Relaxed point defects in Ti2SiC (P63/mmc)

Each is one defect in a periodic cell, named by the atoms that it adds and removes. Nearby atoms may have rearranged, and its site needn't be the most stable one. Unless it was free, the lattice is the bulk crystal's, which may come from another functional.

Ta in place of one Ti atom (C24Si24TaTi47), relaxed in r2SCAN:
96
Lattice="-9.1367 -5.2751 0 9.1367 -5.2751 0 0 0 12.805" pbc="T T T"
C -6.092 -5.275 0.004
C -3.047 -5.274 0.004
C 0 -5.276 0.004
C 3.047 -5.274 0.004
C 6.092 -5.275 0.004
C -4.567 -2.637 0.004
C -1.523 -2.639 0.004
C 1.523 -2.639 0.004
C 4.567 -2.637 0.004
Ti -1.519 -9.669 1.167
Ti 1.519 -9.669 1.167
Ti -3.044 -7.035 1.172
Ti 0 -7.037 1.167
Ti 3.044 -7.035 1.172
Ti -4.569 -4.396 1.178
Ti -1.523 -4.397 1.178
Ti 1.523 -4.397 1.178
Ti 4.569 -4.396 1.178
Ti -3.045 -1.758 1.178
Ti 0 -1.756 1.172
Ti 3.045 -1.758 1.178
Si -3.043 -8.791 3.199
Si 0 -8.792 3.201
Si 3.043 -8.791 3.199
Si -4.563 -6.157 3.2
Si -1.522 -6.157 3.199
Si 1.522 -6.157 3.199
Si 4.563 -6.157 3.2
Si -3.046 -3.517 3.2
Si 0 -3.511 3.2
Si 3.046 -3.517 3.2
Si -1.521 -0.877 3.199
Si 1.521 -0.877 3.199
Ti -3.043 -7.035 5.229
Ti 0 -7.027 5.225
Ti 3.043 -7.035 5.229
Ti -7.608 -4.399 5.225
Ti -4.567 -4.397 5.223
Ti -1.523 -4.394 5.223
Ti 1.523 -4.394 5.223
Ti 4.567 -4.397 5.223
Ti 7.608 -4.399 5.225
Ti -3.047 -1.76 5.223
Ti 0 -1.755 5.229
Ti 3.047 -1.76 5.223
C -1.529 -7.909 6.402
C 1.529 -7.909 6.402
C -6.088 -5.277 6.398
C -3.046 -5.274 6.398
C 0 -5.271 6.398
C 3.046 -5.274 6.398
C 6.088 -5.277 6.398
C -4.567 -2.638 6.398
C -1.524 -2.638 6.398
C 1.524 -2.638 6.398
C 4.567 -2.638 6.398
C 0 -0.007 6.402
Ta 0 -8.792 7.626
Ti -4.568 -6.154 7.573
Ti 4.568 -6.154 7.573
Ti -1.528 -6.141 7.58
Ti 1.528 -6.141 7.58
Ti -6.077 -3.519 7.58
Ti -3.046 -3.517 7.575
Ti 0 -3.517 7.573
Ti 3.046 -3.517 7.575
Ti 6.077 -3.519 7.58
Ti -1.532 -0.89 7.58
Ti 1.532 -0.89 7.58
Si -3.062 -7.024 9.608
Si 0 -6.957 9.611
Si 3.062 -7.024 9.608
Si -7.548 -4.434 9.611
Si -4.561 -4.399 9.605
Si -1.523 -4.388 9.605
Si 1.523 -4.388 9.605
Si 4.561 -4.399 9.605
Si 7.548 -4.434 9.611
Si -3.052 -1.763 9.605
Si 0 -1.778 9.608
Si 3.052 -1.763 9.605
Ti 0 -8.792 11.603
Ti -4.571 -6.153 11.636
Ti 4.571 -6.153 11.636
Ti -1.527 -6.15 11.632
Ti 1.527 -6.15 11.632
Ti -6.085 -3.515 11.632
Ti -3.046 -3.517 11.634
Ti 0 -3.52 11.636
Ti 3.046 -3.517 11.634
Ti 6.085 -3.515 11.632
Ti -1.524 -0.885 11.632
Ti 1.524 -0.885 11.632
C 0 -10.547 12.795
C -1.52 -7.914 12.795
C 1.52 -7.914 12.795

Ta in place of one Si atom (C24Si23TaTi48), relaxed in r2SCAN:
96
Lattice="-9.1367 -5.2751 0 9.1367 -5.2751 0 0 0 12.805" pbc="T T T"
C 4.563 -7.912 0.042
C -3.045 -5.277 0.021
C 3.044 -5.28 0.042
C -1.524 -2.636 0.028
C 1.522 -2.637 0.021
C 4.569 -2.64 0.028
Ti -1.501 -9.658 1.065
Ti -0.012 -7.041 1.058
Ti -7.627 -4.403 1.058
Ti 2.992 -7.064 1.194
Ti -6.103 -7.021 1.188
Ti -3.016 -7.048 1.163
Ti 6.105 -7.016 1.206
Ti -4.579 -4.402 1.195
Ti -1.518 -4.412 1.188
Ti 1.513 -4.402 1.195
Ti 4.59 -4.393 1.206
Ti 0.003 -1.726 1.163
Si -2.821 -8.8 3.202
Ta 0.171 -8.693 3.202
Si -1.402 -6.277 3.202
Si -4.558 -6.195 3.202
Si 1.373 -6.201 3.202
Si 4.506 -6.19 3.202
Si -7.659 -5.988 3.202
Si 7.719 -5.955 3.202
Si -6.206 -3.623 3.202
Si -3.022 -3.504 3.202
Si -0.029 -3.487 3.202
Si 3.068 -3.503 3.202
Ti 2.993 -7.064 5.21
Ti -6.102 -7.02 5.217
Ti -3.015 -7.047 5.241
Ti 6.106 -7.015 5.198
Ti -4.577 -4.401 5.21
Ti -1.517 -4.411 5.217
Ti 1.514 -4.401 5.21
Ti 4.591 -4.392 5.198
Ti 0.004 -1.725 5.241
Ti -1.499 -9.657 5.339
Ti -0.011 -7.04 5.347
Ti -7.625 -4.402 5.347
C 4.564 -7.911 6.362
C -6.077 -5.283 6.436
C -3.044 -5.276 6.384
C 0.001 -5.259 6.436
C 3.045 -5.279 6.362
C 6.088 -5.277 6.414
C -1.523 -2.635 6.377
C 1.523 -2.636 6.384
C 4.571 -2.639 6.377
C -1.534 -7.908 6.501
C 1.526 -7.911 6.5
C -0.001 -0.012 6.501
Ti 4.557 -6.161 7.54
Ti -3.048 -3.511 7.542
Ti 3.049 -3.522 7.542
Ti -4.559 -6.161 7.565
Ti -1.536 -6.127 7.618
Ti 1.545 -6.126 7.603
Ti -6.056 -3.512 7.603
Ti -0.001 -3.505 7.565
Ti 6.056 -3.521 7.608
Ti -1.543 -0.907 7.608
Ti 1.54 -0.905 7.618
Ti -0.001 -8.792 7.683
Si 6.012 -7.075 9.605
Si -3.084 -7.024 9.605
Si 0.013 -6.958 9.605
Si 3.103 -7 9.605
Si -7.542 -4.422 9.605
Si -4.496 -4.42 9.605
Si 4.493 -4.443 9.605
Si 7.543 -4.437 9.605
Si -1.541 -4.307 9.605
Si 1.538 -4.322 9.605
Si -0.011 -1.796 9.605
Si 3.113 -1.818 9.605
Ti -0.002 -8.793 11.527
Ti -4.56 -6.162 11.644
Ti -1.537 -6.128 11.591
Ti 1.543 -6.127 11.607
Ti -6.057 -3.513 11.607
Ti -0.002 -3.506 11.644
Ti 6.055 -3.521 11.601
Ti -1.545 -0.908 11.601
Ti 1.539 -0.905 11.591
Ti 4.556 -6.162 11.67
Ti -3.049 -3.512 11.667
Ti 3.048 -3.523 11.667
C -1.536 -7.909 12.708
C 1.525 -7.912 12.709
C -0.003 -0.013 12.708
C -6.078 -5.284 12.774
C 0 -5.259 12.774
C 6.087 -5.278 12.795

Ta in place of one C atom (C23Si24TaTi48), relaxed in r2SCAN:
96
Lattice="-9.1367 -5.2751 0 9.1367 -5.2751 0 0 0 12.805" pbc="T T T"
Ta 1.33 -9.768 0.968
Ti -0.044 -7.09 1.107
Ti 3.025 -7.098 1.129
Ti -3.111 -7.04 1.125
Ti -1.549 -4.473 1.136
Ti 1.52 -4.472 1.133
Ti -4.649 -4.414 1.076
Ti 4.509 -4.367 1.092
Ti 2.96 -1.746 1.135
Ti 6.043 -7.015 1.155
Ti 7.496 -4.341 1.158
Ti -0.098 -1.958 1.274
Ti -6.491 -4.116 3.135
Si 0.041 -8.869 3.173
Si 1.481 -6.361 3.168
Si -1.579 -6.324 3.168
Si -4.612 -6.134 3.166
Si 7.736 -5.909 3.164
Si 4.174 -5.782 3.169
Si 0.131 -3.88 3.176
Si 6.017 -3.52 3.178
Si 2.991 -3.385 3.168
Si -2.087 -2.991 3.169
Si -4.456 -2.815 3.17
Si 1.338 -0.968 3.171
Ti -0.023 -7.091 5.223
Ti 3.03 -7.086 5.207
Ti -3.101 -7.048 5.203
Ti 6.026 -7.026 5.19
Ti -1.541 -4.46 5.202
Ti 1.519 -4.457 5.205
Ti 4.513 -4.369 5.243
Ti 7.554 -4.394 5.222
Ti -0.098 -1.834 5.153
Ti 2.976 -1.728 5.196
Ti 1.412 -9.721 5.315
Ti -4.63 -4.415 5.257
C -1.574 -7.929 6.393
C 1.473 -7.938 6.437
C 4.525 -7.931 6.434
C -6.147 -5.292 6.442
C -3.088 -5.296 6.382
C -0.032 -5.313 6.373
C 3.011 -5.313 6.395
C 6.036 -5.278 6.382
C -1.579 -2.674 6.377
C 1.463 -2.667 6.351
C 4.506 -2.634 6.386
C -0.08 -0.048 6.404
Ti -0.048 -3.542 7.529
Ti 2.985 -3.53 7.544
Ti -1.587 -0.918 7.535
Ti -0.068 -8.814 7.596
Ti 2.998 -8.811 7.601
Ti -4.615 -6.178 7.569
Ti -1.57 -6.173 7.551
Ti 1.483 -6.173 7.562
Ti 4.536 -6.165 7.567
Ti -3.077 -3.543 7.554
Ti 6.037 -3.531 7.562
Ti 1.449 -0.938 7.567
Si -3.079 -7.067 9.571
Si -0.064 -6.987 9.561
Si 3.027 -7.008 9.572
Si -7.75 -4.493 9.57
Si 7.564 -4.48 9.572
Si -4.568 -4.401 9.572
Si -1.526 -4.414 9.572
Si 1.447 -4.383 9.573
Si 4.506 -4.368 9.574
Si -3.041 -1.777 9.584
Si -0.107 -1.781 9.575
Si 2.999 -1.842 9.565
Ti 2.991 -8.81 11.523
Ti -0.076 -8.74 11.498
Ti 1.487 -0.978 11.54
Ti -4.615 -6.18 11.571
Ti -1.575 -6.166 11.591
Ti 1.485 -6.17 11.581
Ti 4.547 -6.161 11.589
Ti -3.072 -3.536 11.604
Ti -0.048 -3.537 11.625
Ti 2.984 -3.536 11.603
Ti 6.045 -3.533 11.582
Ti -1.577 -0.912 11.625
C -1.584 -7.924 12.742
C 1.47 -7.933 12.691
C 4.524 -7.932 12.708
C -6.152 -5.3 12.674
C 3.012 -5.321 12.746
C -3.1 -5.292 12.759
C -0.037 -5.314 12.768
C 6.053 -5.274 12.77
C -1.569 -2.664 12.778
C 1.454 -2.677 12.796
C 4.502 -2.636 12.753

Y in place of one Ti atom (C24Si24Ti47Y), relaxed in r2SCAN:
96
Lattice="-9.1367 -5.2751 0 9.1367 -5.2751 0 0 0 12.805" pbc="T T T"
C -4.574 -7.906 0.028
C 4.574 -7.906 0.028
C -6.088 -5.277 0.021
C -3.054 -5.274 0.028
C 0 -5.271 0.021
C 3.054 -5.274 0.028
C 6.088 -5.277 0.021
C -1.52 -2.646 0.028
C 1.52 -2.646 0.028
Ti -1.508 -9.663 1.141
Ti 1.508 -9.663 1.141
Ti 0 -7.05 1.141
Ti -6.096 -7.027 1.198
Ti -3.036 -7.039 1.183
Ti 3.036 -7.039 1.183
Ti 6.096 -7.027 1.198
Ti -4.576 -4.395 1.198
Ti -1.519 -4.403 1.198
Ti 1.519 -4.403 1.198
Ti 4.576 -4.395 1.198
Ti 0 -1.748 1.183
Si -2.982 -8.803 3.201
Si 0 -8.792 3.202
Si 2.982 -8.803 3.201
Si -4.57 -6.153 3.194
Si -1.482 -6.204 3.201
Si 1.482 -6.204 3.201
Si 4.57 -6.153 3.194
Si -7.636 -6.094 3.201
Si 7.636 -6.094 3.201
Si -3.046 -3.517 3.194
Si 0 -3.519 3.194
Si 3.046 -3.517 3.194
Ti -6.102 -7.026 5.192
Ti -3.058 -7.026 5.2
Ti 3.058 -7.026 5.2
Ti 6.102 -7.026 5.192
Ti -4.58 -4.39 5.192
Ti -1.522 -4.409 5.192
Ti 1.522 -4.409 5.192
Ti 4.58 -4.39 5.192
Ti 0 -1.773 5.2
Ti -1.5 -9.658 5.275
Ti 1.5 -9.658 5.275
Ti 0 -7.06 5.275
C -4.583 -7.901 6.361
C -1.572 -7.884 6.421
C 1.572 -7.884 6.421
C 4.583 -7.901 6.361
C -6.094 -5.273 6.378
C -3.063 -5.268 6.361
C 0 -5.278 6.378
C 3.063 -5.268 6.361
C 6.094 -5.273 6.378
C -1.52 -2.656 6.361
C 1.52 -2.656 6.361
C 0 -0.057 6.421
Ti -1.566 -6.109 7.549
Ti 1.566 -6.109 7.549
Ti -6.03 -3.502 7.549
Ti -3.046 -3.517 7.536
Ti 3.046 -3.517 7.536
Ti 6.03 -3.502 7.549
Ti -1.541 -0.939 7.549
Ti 1.541 -0.939 7.549
Ti -4.588 -6.143 7.552
Ti 4.588 -6.143 7.552
Ti 0 -3.539 7.552
Y 0 -8.792 7.987
Si -3.101 -7.001 9.59
Si 3.101 -7.001 9.59
Si 0 -6.444 9.636
Si -7.103 -4.691 9.636
Si 7.103 -4.691 9.636
Si -4.5 -4.371 9.604
Si 4.5 -4.371 9.604
Si -1.578 -4.349 9.604
Si 1.578 -4.349 9.604
Si -3.058 -1.83 9.604
Si 0 -1.822 9.59
Si 3.058 -1.83 9.604
Ti 0 -8.792 11.583
Ti -4.576 -6.15 11.646
Ti 4.576 -6.15 11.646
Ti 0 -3.526 11.646
Ti -1.549 -6.125 11.65
Ti 1.549 -6.125 11.65
Ti -6.053 -3.509 11.65
Ti -3.046 -3.517 11.661
Ti 3.046 -3.517 11.661
Ti 6.053 -3.509 11.65
Ti -1.535 -0.916 11.65
Ti 1.535 -0.916 11.65
C 0 -10.548 12.755
C -1.521 -7.914 12.755
C 1.521 -7.914 12.755

Y in place of one Si atom (C24Si23Ti48Y), relaxed in r2SCAN:
96
Lattice="-9.1367 -5.2751 0 9.1367 -5.2751 0 0 0 12.805" pbc="T T T"
C -4.56 -7.915 0.012
C 4.56 -7.915 0.012
C -3.039 -5.282 0.012
C 3.039 -5.282 0.012
C -1.52 -2.629 0.012
C 1.52 -2.629 0.012
Ti 0 -6.981 1.068
Ti -7.568 -4.422 1.068
Ti 7.568 -4.422 1.068
Ti -3.012 -7.053 1.196
Ti 3.012 -7.053 1.196
Ti -6.081 -7.037 1.17
Ti 6.081 -7.037 1.17
Ti -4.56 -4.402 1.17
Ti -1.521 -4.386 1.17
Ti 1.521 -4.386 1.17
Ti 4.56 -4.402 1.17
Ti 0 -1.72 1.196
Y 0 -8.792 3.201
Si -4.548 -6.166 3.201
Si 4.548 -6.166 3.201
Si -7.533 -6.084 3.201
Si -1.422 -6.119 3.201
Si 1.422 -6.119 3.201
Si 7.533 -6.084 3.201
Si -6.111 -3.622 3.201
Si 6.111 -3.622 3.201
Si -3.046 -3.517 3.201
Si 0 -3.494 3.201
Si 3.046 -3.517 3.201
Ti -3.012 -7.053 5.207
Ti 3.012 -7.053 5.207
Ti -6.081 -7.037 5.232
Ti 6.081 -7.037 5.232
Ti -4.56 -4.402 5.232
Ti -1.521 -4.386 5.232
Ti 1.521 -4.386 5.232
Ti 4.56 -4.402 5.232
Ti 0 -1.72 5.207
Ti 0 -6.981 5.334
Ti -7.568 -4.422 5.334
Ti 7.568 -4.422 5.334
C -4.56 -7.915 6.39
C 4.56 -7.915 6.39
C -6.072 -5.286 6.442
C -3.039 -5.282 6.39
C 0 -5.254 6.442
C 3.039 -5.282 6.39
C 6.072 -5.286 6.442
C -1.52 -2.629 6.39
C 1.52 -2.629 6.39
C -1.529 -7.909 6.463
C 1.529 -7.909 6.463
C 0 -0.007 6.463
Ti 0 -8.792 7.63
Ti -4.553 -6.163 7.573
Ti 4.553 -6.163 7.573
Ti -1.535 -6.137 7.605
Ti 1.535 -6.137 7.605
Ti -6.07 -3.515 7.605
Ti -3.046 -3.517 7.56
Ti 0 -3.499 7.573
Ti 3.046 -3.517 7.56
Ti 6.07 -3.515 7.605
Ti -1.532 -0.899 7.605
Ti 1.532 -0.899 7.605
Si -3.067 -7.021 9.604
Si 0 -7.007 9.604
Si 3.067 -7.021 9.604
Si -7.591 -4.409 9.604
Si -4.509 -4.415 9.604
Si 4.509 -4.415 9.604
Si 7.591 -4.409 9.604
Si -1.536 -4.335 9.604
Si 1.536 -4.335 9.604
Si -3.091 -1.801 9.604
Si 0 -1.783 9.604
Si 3.091 -1.801 9.604
Ti 0 -8.792 11.578
Ti -4.553 -6.163 11.635
Ti 4.553 -6.163 11.635
Ti -1.535 -6.137 11.603
Ti 1.535 -6.137 11.603
Ti -6.07 -3.515 11.603
Ti -3.046 -3.517 11.648
Ti 0 -3.499 11.635
Ti 3.046 -3.517 11.648
Ti 6.07 -3.515 11.603
Ti -1.532 -0.899 11.603
Ti 1.532 -0.899 11.603
C -1.529 -7.909 12.745
C 1.529 -7.909 12.745
C 0 -0.007 12.745
C -6.072 -5.286 12.765
C 0 -5.254 12.765
C 6.072 -5.286 12.765

Y in place of one C atom (C23Si24Ti48Y), relaxed in r2SCAN:
96
Lattice="-9.1367 -5.2751 0 9.1367 -5.2751 0 0 0 12.805" pbc="T T T"
Ti -0.047 -7.06 1.101
Ti 2.998 -7.097 1.07
Ti -3.13 -7.003 1.118
Y -7.987 -4.611 1.093
Ti -1.551 -4.481 1.105
Ti 1.507 -4.484 1.117
Ti -4.647 -4.406 1.07
Ti 4.48 -4.378 1.105
Ti -3.087 -1.782 1.101
Ti 2.999 -1.786 1.101
Ti 7.294 -4.319 1.308
Ti -0.093 -2.074 1.308
Ti -6.645 -3.836 3.126
Si -1.209 -0.698 3.144
Si -0.192 -8.687 3.245
Si -3.374 -8.507 3.189
Si -1.546 -6.266 3.172
Si 1.532 -6.34 3.159
Si -4.727 -6.054 3.159
Si 5.397 -5.615 3.162
Si 0.082 -3.945 3.189
Si 2.937 -3.481 3.172
Si -2.162 -3.067 3.162
Si -4.548 -2.627 3.156
Si 1.519 -1.097 3.245
Ti -0.041 -7.076 5.241
Ti 3.006 -7.11 5.231
Ti -3.125 -7.01 5.223
Ti -1.549 -4.461 5.23
Ti 1.503 -4.476 5.223
Ti -4.655 -4.393 5.231
Ti 4.499 -4.387 5.231
Ti 7.485 -4.413 5.177
Ti -0.079 -1.862 5.177
Ti -3.107 -1.794 5.237
Ti 2.988 -1.772 5.242
Ti -7.73 -4.463 5.276
C 1.465 -7.954 6.428
C -1.593 -7.938 6.379
C -6.156 -5.304 6.428
C -3.113 -5.282 6.386
C -0.043 -5.317 6.399
C 3.006 -5.33 6.386
C 6.025 -5.293 6.407
C -4.626 -2.671 6.449
C -1.571 -2.686 6.407
C 1.466 -2.686 6.379
C 4.511 -2.653 6.399
C -0.094 -0.055 6.379
Ti -1.583 -6.182 7.548
Ti 2.992 -3.555 7.548
Ti -1.591 -0.918 7.53
Ti -0.085 -8.828 7.567
Ti -4.619 -6.181 7.572
Ti 1.474 -6.185 7.571
Ti 4.52 -6.175 7.576
Ti -6.155 -3.554 7.598
Ti -3.088 -3.548 7.575
Ti -0.051 -3.548 7.557
Ti 6.038 -3.545 7.557
Ti 1.449 -0.934 7.567
Si -0.099 -6.969 9.545
Si 3.052 -1.876 9.546
Si -3.06 -7.1 9.565
Si 3.018 -7.044 9.568
Si -7.774 -4.488 9.561
Si -1.524 -4.459 9.573
Si 7.578 -4.501 9.574
Si -4.591 -4.415 9.568
Si 1.458 -4.375 9.565
Si 4.513 -4.365 9.574
Si -3.038 -1.754 9.592
Si -0.109 -1.736 9.574
Ti -0.087 -8.705 11.488
Ti -4.583 -6.201 11.544
Ti 1.475 -6.144 11.544
Ti -6.168 -3.561 11.524
Ti 1.554 -0.998 11.488
Ti -1.578 -6.179 11.593
Ti 4.533 -6.165 11.576
Ti 2.996 -3.552 11.593
Ti -3.072 -3.542 11.576
Ti -0.042 -3.536 11.594
Ti 6.054 -3.543 11.594
Ti -1.548 -0.894 11.662
C 1.456 -7.903 12.646
C -6.116 -5.338 12.647
C -3.111 -5.283 12.741
C -0.041 -5.313 12.739
C 3.006 -5.328 12.74
C 6.04 -5.287 12.744
C -4.624 -2.67 12.684
C -1.559 -2.676 12.744
C 4.515 -2.654 12.739
C -1.58 -7.953 12.78
C 1.459 -2.666 12.78
